Relaxed structures: Fd-3m MgSc2S4(110) on Fm-3m MgS(100)

1 cell of MgSc2S4(110) on 6 of MgS(100), with [1-10] along [011]; the film is strained by +3.3% and −2.6% in the plane and −0.7% along its normal. The learned potential PET-MAD placed the film on the substrate, for up to three pairs of terminations. DFT then relaxed up to 6 Å on each side of the interface, with the rest of the substrate held and the rest of the film rigid, and the same atoms of each slab alone.

The interface (52 Mg, 82 S and 20 Sc atoms), relaxed in r2SCAN+rVV10:
154
Lattice="7.3259 0 0 0 10.9889 0 0 0 50.4" pbc="T T F"
S 1.83 1.828 6.916
S 5.493 1.828 6.916
S 1.83 5.491 6.916
S 5.493 5.491 6.916
S 1.83 9.153 6.916
S 5.493 9.153 6.916
Mg 3.66 -0.001 7.099
Mg 7.323 -0.001 7.099
Mg 3.66 3.662 7.099
Mg 7.323 3.662 7.099
Mg 3.66 7.325 7.099
Mg 7.323 7.325 7.099
Mg 1.831 1.831 9.527
Mg 5.494 1.831 9.527
Mg 1.831 5.494 9.527
Mg 5.494 5.494 9.527
Mg 1.831 9.156 9.527
Mg 5.494 9.156 9.527
S -0.001 3.66 9.607
S 3.662 3.66 9.607
S -0.001 7.323 9.607
S 3.662 7.323 9.607
S -0.001 10.986 9.607
S 3.662 10.986 9.607
Mg 0 0 12.171
Mg 3.663 0 12.171
S 1.831 1.831 12.171
S 5.494 1.831 12.171
Mg 0 3.663 12.171
Mg 3.663 3.663 12.171
S 1.831 5.494 12.171
S 5.494 5.494 12.171
Mg 0 7.326 12.171
Mg 3.663 7.326 12.171
S 1.831 9.157 12.171
S 5.494 9.157 12.171
S 0 0 14.761
S 3.663 0 14.761
Mg 1.831 1.831 14.761
Mg 5.494 1.831 14.761
S 0 3.663 14.761
S 3.663 3.663 14.761
Mg 1.831 5.494 14.761
Mg 5.494 5.494 14.761
S 0 7.326 14.761
S 3.663 7.326 14.761
Mg 1.831 9.157 14.761
Mg 5.494 9.157 14.761
Mg 0 0 17.351
Mg 3.663 0 17.351
S 1.831 1.831 17.351
S 5.494 1.831 17.351
Mg 0 3.663 17.351
Mg 3.663 3.663 17.351
S 1.831 5.494 17.351
S 5.494 5.494 17.351
Mg 0 7.326 17.351
Mg 3.663 7.326 17.351
S 1.831 9.157 17.351
S 5.494 9.157 17.351
S 3.676 0.005 19.913
S 7.308 0.011 19.877
S 0.016 3.696 19.94
Mg 1.863 5.488 19.936
S 7.322 7.289 19.924
Mg 1.817 9.18 19.902
Mg 1.836 1.823 19.998
Mg 5.497 1.827 19.963
S 3.661 3.673 20.007
Mg 5.47 5.492 20.026
S 3.662 7.314 19.967
Mg 5.499 9.167 19.988
Mg 0.01 0.005 22.425
Mg 3.657 0.002 22.443
Mg 7.292 3.612 22.417
Mg 7.286 7.366 22.408
S 1.769 9.209 22.373
S 5.557 1.769 22.529
Mg 3.649 7.478 22.516
S 1.806 1.804 22.589
S 5.505 9.18 22.63
Mg 3.748 3.508 22.653
S 1.814 5.489 22.744
S 5.505 5.527 22.712
S 2.681 8.056 25.078
S 3.78 3.297 25.192
Sc 2.64 5.547 25.185
S 0.76 10.906 26.507
S 4.558 10.895 26.459
Mg 2.714 1.465 26.562
Mg 5.749 4.142 26.554
S 0.614 5.669 26.592
Sc 0.847 8.442 26.76
S 4.344 6.001 27.02
Sc 4.188 8.525 26.988
Sc 6.246 0.171 28.269
S 6.264 8.544 28.409
S 6.118 2.738 28.515
S 2.429 2.981 28.565
Sc 2.397 5.54 28.612
S 2.396 8.203 28.658
S 4.417 0.237 30.262
Sc 4.264 2.803 30.343
Mg 6.073 7.004 30.329
S 0.529 0.275 30.35
Sc 0.596 2.824 30.359
S 0.624 5.442 30.392
S 4.193 5.434 30.413
Mg 2.457 9.839 30.492
S 6.087 2.695 32.148
Sc 6.084 0.094 32.216
S 2.423 2.989 32.152
Sc 2.421 5.591 32.221
S 2.425 8.189 32.29
S 6.085 8.483 32.287
Mg 2.425 1.485 34.085
Mg 6.087 4.196 34.085
S 0.653 5.736 34.086
S 4.19 5.73 34.085
Sc 0.591 8.341 34.085
Sc 4.257 8.333 34.086
S 0.524 10.943 34.085
S 4.32 10.937 34.084
Sc 2.422 5.588 35.949
S 2.424 8.189 35.88
S 6.086 8.484 35.884
Sc 6.084 0.097 35.953
S 6.088 2.695 36.022
S 2.422 2.989 36.019
S 0.527 0.235 37.818
S 4.316 0.242 37.818
Sc 0.594 2.839 37.818
Sc 4.254 2.847 37.818
S 0.657 5.443 37.817
S 4.187 5.448 37.817
Mg 6.088 6.979 37.817
Mg 2.424 9.69 37.817
S 6.085 2.657 39.611
S 2.423 2.972 39.627
Sc 2.421 5.508 39.617
S 2.423 8.132 39.648
Sc 6.084 0.059 39.793
S 6.086 8.444 39.845
Mg 6.087 4.349 41.212
Sc 0.758 8.502 41.44
Sc 4.088 8.494 41.44
S 0.59 5.823 41.484
S 4.252 5.815 41.482
S 0.551 10.921 41.558
S 4.292 10.912 41.558
Mg 2.424 1.512 41.781
Sc 2.421 5.489 43.089
S 2.421 8.053 43.301
S 2.415 3.196 43.507

The strained slab of Fd-3m MgSc2S4(110) alone (10 Mg, 40 S and 20 Sc atoms), relaxed in r2SCAN+rVV10:
70
Lattice="7.3259 0 0 0 10.9889 0 0 0 32" pbc="T T F"
S 2.599 8.024 6.711
S 3.812 3.335 6.812
Sc 2.73 5.548 7.086
S 4.589 10.915 8.247
Mg 2.787 1.54 8.294
Mg 5.684 4.07 8.319
S 0.638 5.617 8.366
S 0.843 10.914 8.394
Sc 0.823 8.455 8.485
Sc 4.117 8.563 8.659
S 4.357 6.015 8.83
Sc 6.262 0.145 10.071
S 6.206 8.517 10.115
S 6.112 2.728 10.302
S 2.433 2.991 10.345
Sc 2.364 5.549 10.428
S 2.377 8.199 10.39
S 4.414 0.23 12.049
Sc 0.593 2.815 12.142
Sc 4.26 2.798 12.125
Mg 6.058 7.029 12.088
S 0.532 0.267 12.152
S 0.6 5.444 12.186
S 4.186 5.441 12.194
Mg 2.458 9.818 12.245
S 6.081 2.694 13.93
S 2.417 2.989 13.933
Sc 6.079 0.093 13.998
Sc 2.415 5.59 14.003
S 2.419 8.189 14.072
S 6.08 8.483 14.068
Mg 2.419 1.484 15.866
Mg 6.081 4.195 15.866
S 0.647 5.736 15.867
S 4.184 5.729 15.867
Sc 0.585 8.341 15.867
Sc 4.252 8.332 15.868
S 0.519 10.942 15.866
S 4.314 10.937 15.866
Sc 6.078 0.096 17.735
Sc 2.416 5.588 17.73
S 2.418 8.189 17.662
S 6.08 8.483 17.665
S 6.082 2.694 17.804
S 2.417 2.988 17.8
S 0.521 0.235 19.599
S 4.31 0.241 19.599
Sc 0.589 2.838 19.6
Sc 4.248 2.846 19.599
S 0.651 5.442 19.598
S 4.182 5.448 19.598
Mg 6.082 6.979 19.598
Mg 2.418 9.69 19.599
S 6.079 2.656 21.392
S 2.417 2.971 21.409
Sc 2.415 5.507 21.398
S 2.417 8.132 21.43
Sc 6.079 0.058 21.574
S 6.08 8.444 21.626
Mg 6.081 4.348 22.993
Sc 0.753 8.501 23.221
Sc 4.083 8.494 23.221
S 0.584 5.822 23.265
S 4.246 5.814 23.263
S 0.545 10.92 23.339
S 4.286 10.911 23.339
Mg 2.418 1.511 23.563
Sc 2.415 5.489 24.87
S 2.415 8.053 25.082
S 2.409 3.196 25.288
